Relaxed surfaces of Sc5Zr10B28HgBi (P3m1)

Miller indices refer to the conventional cell with roughly a = 3.2 Å, c = 57.4 Å. A slab's termination, or an adsorbate's site, needn't be the most stable one. Unless it was free, the lattice is the bulk crystal's, which may come from another functional.

A (0001) slab (28 B, 1 Bi, 1 Hg, 5 Sc and 10 Zr atoms), relaxed in r2SCAN with the first 39 atoms held:
45
Lattice="3.1723 0 0 -1.5862 2.7473 0 0 0 69.4605" pbc="T T F"
B 1.586 0.916 11.791
B 0 1.832 11.78
Zr 0 0 13.576
B 1.586 0.916 15.356
B 0 1.832 15.355
Zr 0 0 17.134
B 1.586 0.916 18.903
B 0 1.832 18.902
Zr 0 0 20.669
B 1.586 0.916 22.459
B 0 1.832 22.459
Sc 0 0 24.213
B 1.586 0.916 25.97
B 0 1.832 25.97
Zr 0 0 27.762
B 1.586 0.916 29.524
B 0 1.832 29.524
Zr 0 0 31.286
B 1.586 0.916 33.078
B 0 1.832 33.078
Sc 0 0 34.834
B 1.586 0.916 36.589
B 0 1.832 36.589
Zr 0 0 38.381
B 1.586 0.916 40.143
B 0 1.832 40.143
Zr 0 0 41.905
B 1.586 0.916 43.697
B 0 1.832 43.697
Sc 0 0 45.454
B 1.586 0.916 47.208
B 0 1.832 47.208
Zr 0 0 48.998
B 1.586 0.916 50.764
B 0 1.832 50.764
Zr 0 0 52.531
B 1.586 0.916 54.312
B 0 1.832 54.311
Zr 0 0 56.091
Bi 1.586 0.916 7.504
Sc 0 0 10.119
B 1.586 0.916 57.888
B 0 1.832 57.883
Sc 0 0 59.555
Hg 0 1.832 62.033

A (10-10) slab (112 B, 4 Bi, 4 Hg, 20 Sc and 40 Zr atoms), relaxed in r2SCAN with the first 90 atoms held:
180
Lattice="3.1723 0 0 0 57.5498 0 0 0 26.9051" pbc="T T F"
B 1.586 1.755 11.163
B 1.586 5.31 11.163
B 1.586 8.864 11.163
B 1.586 12.374 11.163
B 1.586 15.931 11.163
B 1.586 19.478 11.163
B 1.586 23.051 11.163
Bi 1.586 30.216 11.163
B 1.586 34.507 11.163
B 1.586 38.073 11.163
B 1.586 41.619 11.163
B 1.586 45.176 11.163
B 1.586 48.686 11.163
B 1.586 52.24 11.163
B 1.586 55.795 11.163
Sc 0 0 12.079
Zr 0 3.548 12.079
Zr 0 7.072 12.079
Sc 0 10.62 12.079
Zr 0 14.165 12.079
Zr 0 17.697 12.079
Zr 0 21.257 12.079
Sc 0 24.702 12.079
Sc 0 32.839 12.079
Zr 0 36.293 12.079
Zr 0 39.85 12.079
Zr 0 43.385 12.079
Sc 0 46.929 12.079
Zr 0 50.478 12.079
Zr 0 54.002 12.079
B 1.586 1.755 12.995
B 1.586 5.31 12.995
B 1.586 8.864 12.995
B 1.586 12.374 12.995
B 1.586 15.93 12.995
B 1.586 19.477 12.995
B 1.586 23.043 12.995
Hg 1.586 27.127 12.995
B 1.586 34.496 12.995
B 1.586 38.071 12.995
B 1.586 41.618 12.995
B 1.586 45.175 12.995
B 1.586 48.686 12.995
B 1.586 52.24 12.995
B 1.586 55.795 12.995
B 0 1.755 13.91
B 0 5.31 13.91
B 0 8.864 13.91
B 0 12.374 13.91
B 0 15.931 13.91
B 0 19.478 13.91
B 0 23.051 13.91
Bi 0 30.216 13.91
B 0 34.507 13.91
B 0 38.073 13.91
B 0 41.619 13.91
B 0 45.176 13.91
B 0 48.686 13.91
B 0 52.24 13.91
B 0 55.795 13.91
Sc 1.586 0 14.826
Zr 1.586 3.548 14.826
Zr 1.586 7.072 14.826
Sc 1.586 10.62 14.826
Zr 1.586 14.165 14.826
Zr 1.586 17.697 14.826
Zr 1.586 21.257 14.826
Sc 1.586 24.702 14.826
Sc 1.586 32.839 14.826
Zr 1.586 36.293 14.826
Zr 1.586 39.85 14.826
Zr 1.586 43.385 14.826
Sc 1.586 46.929 14.826
Zr 1.586 50.478 14.826
Zr 1.586 54.002 14.826
B 0 1.755 15.742
B 0 5.31 15.742
B 0 8.864 15.742
B 0 12.374 15.742
B 0 15.93 15.742
B 0 19.477 15.742
B 0 23.043 15.742
Hg 0 27.127 15.742
B 0 34.496 15.742
B 0 38.071 15.742
B 0 41.618 15.742
B 0 45.175 15.742
B 0 48.686 15.742
B 0 52.24 15.742
B 0 55.795 15.742
B 1.586 41.564 7.838
B 1.586 8.868 7.896
B 1.586 19.434 7.851
B 1.586 23.191 7.916
B 1.586 45.237 7.88
B 1.586 55.801 7.897
Bi 0 30.566 8.011
B 0 41.539 8.346
B 0 8.861 8.372
B 0 19.41 8.355
B 0 23.174 8.395
B 0 45.246 8.369
B 0 55.792 8.371
Zr 1.586 21.278 9.31
Hg 0 27.519 9.328
Sc 1.586 32.923 9.262
Zr 1.586 43.373 9.321
Sc 1.586 0.063 9.38
Zr 1.586 3.532 9.432
Zr 1.586 7.035 9.37
Sc 1.586 10.681 9.381
Zr 1.586 14.15 9.436
Zr 1.586 17.644 9.374
Sc 1.586 24.904 9.424
Zr 1.586 36.292 9.433
Zr 1.586 39.784 9.371
Sc 1.586 47.023 9.392
Zr 1.586 50.467 9.432
Zr 1.586 53.967 9.371
B 0 19.454 10.243
B 0 41.582 10.246
B 0 1.79 10.286
B 0 5.276 10.272
B 0 8.871 10.254
B 0 12.41 10.286
B 0 15.898 10.274
B 0 23.106 10.259
B 0 34.503 10.276
B 0 38.035 10.28
B 0 45.209 10.258
B 0 48.726 10.291
B 0 52.208 10.272
B 0 55.802 10.254
B 1.586 1.723 16.65
B 1.586 8.866 16.597
B 1.586 12.345 16.649
B 1.586 19.511 16.627
B 1.586 23.036 16.632
B 1.586 41.649 16.63
B 1.586 45.133 16.614
B 1.586 48.65 16.649
B 1.586 55.795 16.597
B 1.586 5.342 16.659
B 1.586 15.968 16.659
B 1.586 34.455 16.652
B 1.586 38.102 16.661
B 1.586 52.27 16.659
Bi 1.586 30.004 17.365
Zr 0 7.132 17.521
Sc 0 10.537 17.508
Zr 0 17.763 17.534
Zr 0 21.255 17.476
Sc 0 32.671 17.527
Zr 0 39.909 17.531
Zr 0 43.394 17.469
Sc 0 46.834 17.512
Zr 0 54.061 17.52
Sc 0 57.463 17.511
Zr 0 3.559 17.58
Zr 0 14.183 17.583
Sc 0 24.591 17.625
Zr 0 36.289 17.585
Zr 0 50.485 17.581
B 1.586 1.687 18.54
B 1.586 12.31 18.539
B 1.586 34.415 18.53
B 1.586 38.145 18.55
B 1.586 48.612 18.537
B 1.586 5.388 18.563
B 1.586 16.01 18.559
Hg 1.586 26.996 18.559
B 1.586 52.316 18.562
B 0 1.698 19.029
B 0 12.321 19.028
B 0 34.421 19.015
B 0 48.621 19.026
B 0 5.371 19.066
B 0 15.989 19.069
B 0 38.117 19.055
B 0 52.298 19.065

A (01-11) slab (112 B, 4 Bi, 4 Hg, 20 Sc and 40 Zr atoms), relaxed in r2SCAN with the first 92 atoms held:
180
Lattice="3.1723 0 0 -1.5862 57.6153 0 0 0 29.0891" pbc="T T F"
B 1.586 9.072 11.835
B 1.586 48.937 11.766
B 1.586 45.43 11.933
B 1.586 5.522 12.005
Sc 0 24.936 11.995
B 1.586 41.877 12.103
B 1.586 1.972 12.174
Zr 0 21.495 12.159
Zr 0 17.939 12.329
B 1.586 38.334 12.272
B 0 56.08 12.341
B 1.586 34.762 12.442
Zr 0 14.411 12.497
B 0 52.53 12.511
Sc 0 10.87 12.666
B 0 48.98 12.68
Zr 0 7.326 12.835
Hg 1.586 27.402 12.794
B 0 45.474 12.848
Zr 0 3.806 13.003
B 1.586 23.322 12.988
B 0 41.921 13.017
Sc 0 0.262 13.172
B 1.586 19.761 13.158
B 0 38.379 13.186
B 1.586 16.218 13.328
Zr 1.586 54.334 13.342
B 0 34.817 13.356
B 1.586 12.666 13.497
Zr 1.586 50.814 13.51
Bi 0 30.531 13.561
B 1.586 9.159 13.665
Sc 1.586 47.269 13.679
B 1.586 5.609 13.834
Zr 1.586 43.729 13.848
B 0 23.374 13.903
B 1.586 2.059 14.003
Zr 1.586 40.198 14.016
B 0 19.805 14.073
B 0 16.262 14.242
Zr 1.586 36.644 14.186
B 0 56.168 14.171
B 0 52.617 14.34
B 0 12.71 14.412
Sc 1.586 33.195 14.351
B 0 49.068 14.51
B 0 9.203 14.579
B 0 5.653 14.749
Sc 1.586 25.067 14.739
B 0 45.561 14.677
B 0 42.008 14.847
B 0 2.103 14.918
Zr 1.586 21.626 14.903
B 0 38.465 15.016
Zr 1.586 18.07 15.073
B 1.586 56.211 15.086
Zr 1.586 14.542 15.241
B 0 34.893 15.186
B 1.586 52.661 15.255
Sc 1.586 11.001 15.41
B 1.586 49.111 15.425
Hg 0 27.533 15.538
Zr 1.586 7.457 15.579
B 1.586 45.605 15.592
Zr 1.586 3.937 15.747
B 0 23.453 15.733
B 1.586 42.052 15.762
Sc 1.586 0.393 15.917
B 0 19.892 15.903
B 1.586 38.51 15.931
B 0 16.349 16.072
B 1.586 34.948 16.101
Zr 0 54.465 16.086
B 0 12.797 16.241
Bi 1.586 30.662 16.305
Zr 0 50.945 16.254
B 0 9.29 16.409
Sc 0 47.4 16.423
B 0 5.74 16.578
B 1.586 23.505 16.647
Zr 0 43.86 16.592
B 0 2.19 16.748
B 1.586 19.936 16.817
Zr 0 40.329 16.761
Zr 0 36.775 16.93
B 1.586 56.299 16.915
B 1.586 16.393 16.986
Sc 0 33.326 17.095
B 1.586 52.748 17.085
B 1.586 12.841 17.156
B 1.586 9.334 17.323
B 1.586 49.199 17.254
B 1.586 23.239 7.908
B 1.586 19.471 8.019
B 0 23.247 8.387
B 0 19.47 8.52
B 1.586 8.927 8.575
B 0 8.941 9.049
B 0 55.93 9.079
Sc 1.586 25.015 9.335
Zr 1.586 21.391 9.387
Zr 1.586 17.744 9.623
B 0 45.369 9.555
B 1.586 55.944 9.553
B 0 41.714 9.69
Hg 0 27.575 9.829
Zr 1.586 14.267 9.855
Sc 1.586 10.808 9.976
B 1.586 45.4 10.045
Zr 1.586 7.162 10.132
Bi 1.586 30.694 10.235
B 1.586 41.717 10.203
B 0 23.263 10.251
Zr 1.586 3.664 10.361
B 0 19.6 10.397
Sc 1.586 0.196 10.473
B 0 16.05 10.612
Zr 0 54.168 10.639
B 0 12.577 10.797
B 0 9.037 10.928
Zr 0 50.669 10.865
Sc 0 47.22 10.987
B 0 5.446 11.115
Zr 0 43.585 11.091
B 1.586 23.279 11.158
B 0 1.965 11.296
B 1.586 19.652 11.301
Zr 0 40.021 11.313
B 1.586 56.044 11.433
B 1.586 16.105 11.5
Sc 0 33.088 11.542
Zr 0 36.517 11.542
B 1.586 52.451 11.623
B 1.586 12.602 11.681
B 1.586 45.66 17.401
B 1.586 5.815 17.493
Sc 0 25.157 17.5
Zr 0 21.754 17.551
B 1.586 42.165 17.585
B 1.586 2.2 17.656
Zr 0 18.248 17.776
B 1.586 38.631 17.785
B 0 56.339 17.769
B 1.586 35.002 17.939
Zr 0 14.688 17.998
B 0 52.821 17.999
Sc 0 11.053 18.098
B 0 49.203 18.161
Zr 0 7.642 18.273
B 0 45.686 18.284
Zr 0 4.077 18.497
B 0 42.22 18.472
Sc 0 0.434 18.602
Hg 1.586 27.536 18.659
B 0 38.687 18.689
B 0 35.033 18.848
Zr 1.586 54.651 18.774
B 1.586 16.552 18.886
B 1.586 12.872 19.045
Zr 1.586 51.08 19.006
Sc 1.586 47.424 19.1
Zr 1.586 43.998 19.232
B 1.586 5.947 19.394
B 0 16.557 19.399
B 1.586 2.254 19.546
B 0 12.904 19.535
Bi 0 30.711 19.477
Zr 1.586 40.537 19.465
Zr 1.586 36.921 19.689
Sc 1.586 33.328 19.817
B 0 5.953 19.899
B 0 52.957 19.898
B 0 2.288 20.034
B 0 49.249 20.046
B 1.586 52.964 20.401
B 1.586 49.279 20.532
B 0 38.821 20.569
B 0 35.103 20.731
B 1.586 38.815 21.074
B 1.586 35.144 21.221

A (10-11) slab (112 B, 4 Bi, 4 Hg, 20 Sc and 40 Zr atoms), relaxed in r2SCAN with the first 82 atoms held:
180
Lattice="3.1723 0 0 1.5862 57.6153 0 0 0 28.4109" pbc="T T F"
B 1.586 15.607 11.764
Zr 3.172 35.989 11.82
B 1.586 55.513 11.835
B 1.586 19.149 11.933
B 3.172 1.404 12.002
Zr 3.172 39.543 11.989
B 1.586 22.711 12.103
B 3.172 4.954 12.172
Zr 3.172 43.074 12.158
B 3.172 8.504 12.341
Hg 1.586 26.79 12.297
Sc 3.172 46.614 12.327
B 3.172 12.011 12.509
Zr 3.172 50.159 12.496
B 1.586 34.151 12.649
B 3.172 15.563 12.678
Zr 3.172 53.679 12.664
B 3.172 19.107 12.847
B 1.586 37.722 12.819
Sc 3.172 57.222 12.833
Zr 1.586 3.151 13.003
B 3.172 22.676 13.018
B 1.586 41.265 12.988
Zr 1.586 6.671 13.171
B 1.586 44.818 13.158
Sc 1.586 10.215 13.34
B 1.586 48.325 13.325
Bi 3.172 29.833 13.359
Zr 1.586 13.756 13.509
B 1.586 51.875 13.495
B 3.172 34.118 13.564
Zr 1.586 17.284 13.677
B 3.172 37.68 13.734
B 1.586 55.426 13.664
B 3.172 1.317 13.832
Zr 1.586 20.84 13.847
B 3.172 41.222 13.903
B 3.172 4.867 14.001
Sc 1.586 24.281 14.011
B 3.172 44.775 14.073
B 3.172 8.417 14.171
B 3.172 48.282 14.24
B 3.172 11.924 14.338
Sc 1.586 32.409 14.399
B 3.172 51.831 14.41
B 3.172 15.476 14.508
Zr 1.586 35.858 14.564
B 3.172 55.382 14.579
B 1.586 1.273 14.747
B 3.172 19.018 14.677
Zr 1.586 39.412 14.734
B 3.172 22.58 14.847
B 1.586 4.823 14.916
Zr 1.586 42.943 14.902
Hg 3.172 26.659 15.042
B 1.586 8.373 15.085
Sc 1.586 46.483 15.071
Zr 1.586 50.028 15.24
B 1.586 11.88 15.253
B 1.586 15.432 15.422
B 3.172 34.02 15.393
Zr 1.586 53.548 15.408
B 1.586 18.976 15.592
B 3.172 37.591 15.563
Sc 1.586 57.091 15.578
Zr 3.172 3.02 15.747
B 3.172 41.134 15.733
B 1.586 22.545 15.762
Zr 3.172 6.54 15.915
B 3.172 44.687 15.902
Sc 3.172 10.084 16.084
Bi 1.586 29.702 16.104
B 3.172 48.194 16.07
B 3.172 51.744 16.239
Zr 3.172 13.625 16.253
B 1.586 33.987 16.308
Zr 3.172 17.153 16.421
B 3.172 55.295 16.409
B 1.586 37.549 16.478
B 1.586 1.186 16.576
Zr 3.172 20.709 16.591
B 1.586 41.091 16.647
Bi 3.172 30.891 7.077
B 1.586 41.46 7.831
B 1.586 45.135 8.057
B 3.172 41.408 8.335
B 3.172 45.121 8.543
B 1.586 55.671 8.574
Sc 1.586 32.922 8.75
B 3.172 55.641 9.048
B 3.172 8.665 9.079
Zr 1.586 36.17 9.165
Zr 1.586 39.6 9.277
Zr 1.586 43.2 9.401
B 3.172 19.215 9.526
B 1.586 8.635 9.553
B 3.172 22.886 9.73
Sc 1.586 46.849 9.656
Zr 1.586 50.276 9.85
B 3.172 34.35 9.923
B 1.586 19.166 10.037
Zr 1.586 53.769 9.96
Bi 1.586 30.086 10.144
B 3.172 37.826 10.118
Sc 1.586 57.413 10.14
B 1.586 22.865 10.227
B 3.172 41.356 10.228
Zr 3.172 3.261 10.359
B 3.172 44.991 10.426
Zr 3.172 6.765 10.464
Sc 3.172 10.405 10.648
B 3.172 48.503 10.635
B 1.586 34.306 10.804
B 3.172 51.969 10.774
Zr 3.172 13.872 10.867
B 3.172 55.563 10.928
Zr 3.172 17.368 10.971
B 1.586 37.798 11.001
B 1.586 1.48 11.127
Zr 3.172 20.965 11.084
B 1.586 41.325 11.131
B 1.586 4.963 11.28
Sc 3.172 24.499 11.32
B 1.586 44.93 11.326
B 1.586 8.556 11.434
B 1.586 48.449 11.517
B 1.586 12.092 11.634
Sc 3.172 32.549 11.569
B 1.586 51.944 11.664
B 1.586 4.762 16.767
Sc 3.172 24.122 16.844
B 1.586 44.6 16.772
B 1.586 8.284 16.876
B 1.586 48.114 16.974
B 1.586 11.776 17.084
Sc 3.172 32.192 17.086
B 1.586 51.73 17.156
B 1.586 15.374 17.279
Zr 3.172 35.733 17.325
B 1.586 55.254 17.263
B 1.586 18.909 17.417
Zr 3.172 39.33 17.439
B 3.172 1.113 17.482
Zr 3.172 42.821 17.543
B 1.586 22.401 17.61
B 3.172 4.733 17.673
Sc 3.172 46.259 17.75
B 3.172 8.249 17.751
B 3.172 11.716 17.987
Hg 1.586 26.411 18.002
Zr 3.172 49.902 17.992
Zr 3.172 53.478 18.102
B 3.172 15.344 18.182
B 1.586 33.835 18.189
B 3.172 18.877 18.303
Sc 3.172 56.879 18.255
B 1.586 37.53 18.376
Zr 1.586 2.906 18.501
B 3.172 22.337 18.496
Zr 1.586 6.485 18.607
Sc 1.586 9.865 18.749
B 3.172 33.816 18.684
B 3.172 37.482 18.885
B 1.586 47.985 18.858
Zr 1.586 13.51 19.01
Zr 1.586 17.096 19.133
B 1.586 51.685 19.059
Zr 1.586 20.549 19.256
B 3.172 47.971 19.346
B 3.172 0.988 19.367
B 3.172 4.691 19.572
Sc 1.586 23.84 19.576
B 3.172 51.643 19.561
B 1.586 0.975 19.856
B 3.172 11.588 19.871
B 1.586 4.65 20.072
B 3.172 15.293 20.078
B 1.586 11.574 20.358
B 1.586 15.246 20.584
Hg 3.172 25.906 20.97

A (10-12) slab (112 B, 4 Bi, 4 Hg, 20 Sc and 40 Zr atoms), relaxed in r2SCAN with the first 110 atoms held:
180
Lattice="3.1723 0 0 0 57.8115 0 0 0 30.2041" pbc="T T F"
Zr 0 35.606 11.724
B 0 55.194 11.754
B 0 18.694 11.949
Sc 1.586 9.789 12.019
B 1.586 48.031 11.99
B 0 0.877 12.088
Zr 0 39.148 12.062
B 0 22.251 12.289
B 1.586 51.568 12.328
B 0 4.415 12.426
Zr 1.586 13.317 12.356
Zr 0 42.667 12.398
B 1.586 33.73 12.465
Zr 1.586 16.834 12.692
Sc 0 46.195 12.735
B 1.586 55.107 12.666
B 0 7.953 12.764
B 1.586 37.29 12.805
B 1.586 0.79 13
Zr 1.586 20.378 13.03
Bi 0 29.383 12.97
B 0 11.448 13.097
B 1.586 40.821 13.142
Zr 0 49.727 13.072
B 1.586 4.328 13.337
B 0 14.988 13.435
Sc 1.586 23.807 13.357
B 0 33.654 13.378
Zr 0 53.236 13.407
B 1.586 44.362 13.48
B 1.586 7.866 13.675
B 0 37.204 13.716
Sc 0 56.767 13.744
B 0 18.519 13.772
B 1.586 47.857 13.814
B 1.586 11.361 14.009
Zr 0 2.487 14.082
B 0 22.068 14.111
Sc 1.586 31.907 14.131
B 0 40.734 14.054
B 1.586 51.394 14.151
B 1.586 14.901 14.347
Zr 0 5.995 14.417
B 0 44.275 14.392
Hg 0 26.134 14.499
Zr 1.586 35.345 14.459
B 1.586 54.933 14.489
B 1.586 18.432 14.684
B 0 47.77 14.725
B 1.586 0.616 14.823
Sc 0 9.528 14.754
Zr 1.586 38.887 14.797
B 1.586 21.99 15.024
Zr 0 13.056 15.091
Zr 1.586 42.405 15.133
B 0 51.307 15.063
B 1.586 4.154 15.161
B 0 33.469 15.2
Zr 0 16.573 15.426
B 0 54.846 15.401
B 1.586 7.692 15.498
B 0 37.029 15.54
Sc 1.586 45.934 15.47
B 0 0.529 15.734
Bi 1.586 29.122 15.705
B 1.586 11.187 15.832
Zr 0 20.116 15.765
Zr 1.586 49.466 15.807
B 0 40.559 15.877
B 0 4.067 16.072
Sc 0 23.546 16.092
B 1.586 33.393 16.112
Zr 1.586 52.975 16.142
B 1.586 14.727 16.17
B 0 44.1 16.215
B 0 7.605 16.41
B 1.586 18.257 16.507
B 1.586 36.943 16.451
B 0 47.596 16.549
Sc 1.586 56.506 16.479
B 0 11.1 16.744
Zr 1.586 2.226 16.816
B 1.586 21.807 16.846
B 1.586 40.473 16.788
Sc 0 31.646 16.866
B 0 51.133 16.886
B 0 14.64 17.082
B 1.586 44.014 17.126
Zr 1.586 5.734 17.151
Hg 1.586 25.873 17.234
Zr 0 35.084 17.194
B 0 54.672 17.224
B 0 18.171 17.419
Sc 1.586 9.267 17.489
Zr 0 38.626 17.532
B 1.586 47.509 17.46
B 0 0.355 17.558
Zr 1.586 12.795 17.826
B 0 21.728 17.759
B 1.586 51.046 17.798
B 0 3.893 17.896
B 1.586 33.208 17.935
Zr 0 42.144 17.868
B 1.586 54.585 18.136
B 0 7.431 18.233
Zr 1.586 16.312 18.161
Sc 0 45.672 18.205
B 1.586 36.767 18.275
B 1.586 0.268 18.469
Zr 1.586 19.855 18.5
Bi 0 30.758 6.729
B 1.586 41.257 7.999
B 1.586 44.899 8.39
Sc 1.586 32.689 8.514
B 0 41.178 8.5
B 0 44.865 8.879
B 1.586 51.817 9.01
Zr 1.586 35.914 9.081
Zr 1.586 39.33 9.357
B 1.586 55.466 9.394
B 0 51.752 9.511
Zr 1.586 42.912 9.654
Bi 1.586 29.834 9.778
B 0 34.06 9.754
B 0 55.427 9.882
B 0 37.521 10.112
Sc 1.586 46.534 10.07
B 1.586 8.139 10.384
B 0 41.037 10.389
Zr 1.586 49.92 10.385
B 1.586 33.976 10.632
Zr 1.586 53.479 10.662
B 0 44.655 10.757
B 0 8.097 10.873
B 1.586 37.452 10.994
B 0 48.109 11.139
Sc 1.586 57.101 11.071
Sc 0 32.186 11.321
B 1.586 40.966 11.291
Zr 1.586 2.724 11.445
B 1.586 18.754 11.388
B 0 51.619 11.411
Zr 1.586 6.215 11.714
B 1.586 22.286 11.732
B 1.586 44.553 11.655
B 0 33.176 18.492
Zr 0 49.247 18.51
B 0 10.91 18.569
B 1.586 3.842 18.812
B 0 36.707 18.835
Zr 0 52.737 18.779
B 0 14.494 18.933
Sc 1.586 23.261 18.903
B 1.586 7.352 19.085
B 0 18.018 19.237
Sc 0 56.172 19.153
B 1.586 47.365 19.351
B 1.586 10.807 19.468
Zr 0 1.983 19.562
B 0 21.496 19.596
Zr 0 5.541 19.838
B 1.586 14.422 19.834
B 0 47.323 19.84
B 1.586 17.946 20.122
Hg 0 25.501 20.083
Sc 0 8.926 20.153
B 1.586 0.034 20.342
B 1.586 21.396 20.476
Zr 0 12.552 20.572
B 1.586 3.71 20.712
B 0 -0.005 20.829
Zr 0 16.129 20.866
B 0 3.644 21.214
Zr 0 19.568 21.15
B 1.586 10.596 21.346
Sc 0 22.85 21.619
B 1.586 14.283 21.724
B 0 10.562 21.834
B 0 14.21 22.227
Hg 1.586 24.959 22.952

A (10-10) slab (112 B, 4 Bi, 4 Hg, 20 Sc and 40 Zr atoms), relaxed in r2SCAN with the first 60 atoms held:
180
Lattice="3.1723 0 0 0 57.5498 0 0 0 25.0735" pbc="T T F"
B 0 1.755 11.163
B 0 5.31 11.163
B 0 8.864 11.163
B 0 12.374 11.163
B 0 15.93 11.163
B 0 19.477 11.163
B 0 23.043 11.163
Hg 0 27.127 11.163
B 0 34.496 11.163
B 0 38.071 11.163
B 0 41.618 11.163
B 0 45.175 11.163
B 0 48.686 11.163
B 0 52.24 11.163
B 0 55.795 11.163
B 1.586 1.755 12.079
B 1.586 5.31 12.079
B 1.586 8.864 12.079
B 1.586 12.374 12.079
B 1.586 15.931 12.079
B 1.586 19.478 12.079
B 1.586 23.051 12.079
Bi 1.586 30.216 12.079
B 1.586 34.507 12.079
B 1.586 38.073 12.079
B 1.586 41.619 12.079
B 1.586 45.176 12.079
B 1.586 48.686 12.079
B 1.586 52.24 12.079
B 1.586 55.795 12.079
Sc 0 0 12.995
Zr 0 3.548 12.995
Zr 0 7.072 12.995
Sc 0 10.62 12.995
Zr 0 14.165 12.995
Zr 0 17.697 12.995
Zr 0 21.257 12.995
Sc 0 24.702 12.995
Sc 0 32.839 12.995
Zr 0 36.293 12.995
Zr 0 39.85 12.995
Zr 0 43.385 12.995
Sc 0 46.929 12.995
Zr 0 50.478 12.995
Zr 0 54.002 12.995
B 1.586 1.755 13.91
B 1.586 5.31 13.91
B 1.586 8.864 13.91
B 1.586 12.374 13.91
B 1.586 15.93 13.91
B 1.586 19.477 13.91
B 1.586 23.043 13.91
Hg 1.586 27.127 13.91
B 1.586 34.496 13.91
B 1.586 38.071 13.91
B 1.586 41.618 13.91
B 1.586 45.175 13.91
B 1.586 48.686 13.91
B 1.586 52.24 13.91
B 1.586 55.795 13.91
Sc 0 33.175 7.35
Sc 0 24.537 7.46
Sc 0 0 7.605
Zr 0 3.55 7.576
Zr 0 7.069 7.576
Sc 0 10.619 7.605
Zr 0 14.159 7.579
Zr 0 17.682 7.564
Zr 0 21.208 7.571
Zr 0 36.382 7.563
Zr 0 39.873 7.565
Zr 0 43.396 7.581
Sc 0 46.931 7.605
Zr 0 50.481 7.576
Zr 0 54.001 7.576
Hg 1.586 27.057 8.036
B 1.586 1.773 8.438
B 1.586 5.31 8.419
B 1.586 8.845 8.439
B 1.586 12.392 8.441
B 1.586 15.931 8.419
B 1.586 19.443 8.426
B 1.586 22.967 8.422
Bi 0 30.448 8.435
B 1.586 34.61 8.433
B 1.586 38.12 8.432
B 1.586 41.621 8.421
B 1.586 45.161 8.442
B 1.586 48.706 8.439
B 1.586 52.24 8.419
B 1.586 55.777 8.439
B 0 1.773 9.331
B 0 5.31 9.319
B 0 8.845 9.331
B 0 12.386 9.333
B 0 15.93 9.318
B 0 19.457 9.322
B 0 23.005 9.318
B 0 34.585 9.321
B 0 38.108 9.327
B 0 41.623 9.319
B 0 45.166 9.334
B 0 48.706 9.331
B 0 52.24 9.319
B 0 55.777 9.331
Sc 1.586 32.838 10.129
Sc 1.586 0 10.234
Zr 1.586 3.561 10.249
Zr 1.586 7.058 10.25
Sc 1.586 10.619 10.235
Zr 1.586 14.177 10.25
Zr 1.586 17.689 10.248
Zr 1.586 21.23 10.246
Sc 1.586 24.697 10.173
Zr 1.586 36.336 10.248
Sc 1.586 46.931 10.236
Zr 1.586 50.492 10.25
Zr 1.586 53.989 10.249
Zr 1.586 39.863 10.25
Zr 1.586 43.375 10.25
B 0 1.754 14.811
B 0 5.311 14.818
B 0 8.866 14.812
B 0 12.378 14.811
B 0 15.944 14.821
B 0 19.492 14.823
B 0 23.119 14.827
B 0 34.446 14.825
B 0 38.059 14.824
B 0 41.606 14.821
B 0 45.171 14.811
B 0 48.684 14.812
B 0 52.239 14.818
B 0 55.796 14.811
Bi 0 30.044 15.029
Sc 1.586 0 15.682
Zr 1.586 3.551 15.718
Zr 1.586 7.069 15.718
Sc 1.586 10.623 15.683
Zr 1.586 14.177 15.718
Zr 1.586 17.715 15.725
Zr 1.586 21.301 15.733
Zr 1.586 36.246 15.736
Zr 1.586 39.834 15.725
Zr 1.586 43.373 15.718
Sc 1.586 46.927 15.683
Zr 1.586 50.481 15.718
Zr 1.586 53.999 15.718
Sc 1.586 24.887 15.787
Sc 1.586 32.677 15.758
B 0 1.766 16.707
B 0 5.31 16.73
B 0 8.855 16.706
B 0 12.392 16.706
B 0 15.943 16.729
B 0 19.5 16.718
B 0 23.129 16.713
B 0 34.424 16.704
B 0 38.048 16.72
B 0 41.607 16.729
B 0 45.158 16.706
B 0 48.695 16.706
B 0 52.24 16.73
B 0 55.784 16.707
Hg 0 27.2 17.048
B 1.586 1.75 17.214
B 1.586 8.871 17.213
B 1.586 12.377 17.213
B 1.586 19.507 17.24
B 1.586 23.104 17.212
B 1.586 34.427 17.208
B 1.586 38.042 17.242
B 1.586 45.174 17.213
B 1.586 48.678 17.213
B 1.586 55.8 17.214
B 1.586 5.31 17.252
B 1.586 15.939 17.252
B 1.586 41.61 17.252
B 1.586 52.24 17.252
Bi 1.586 30.132 17.95
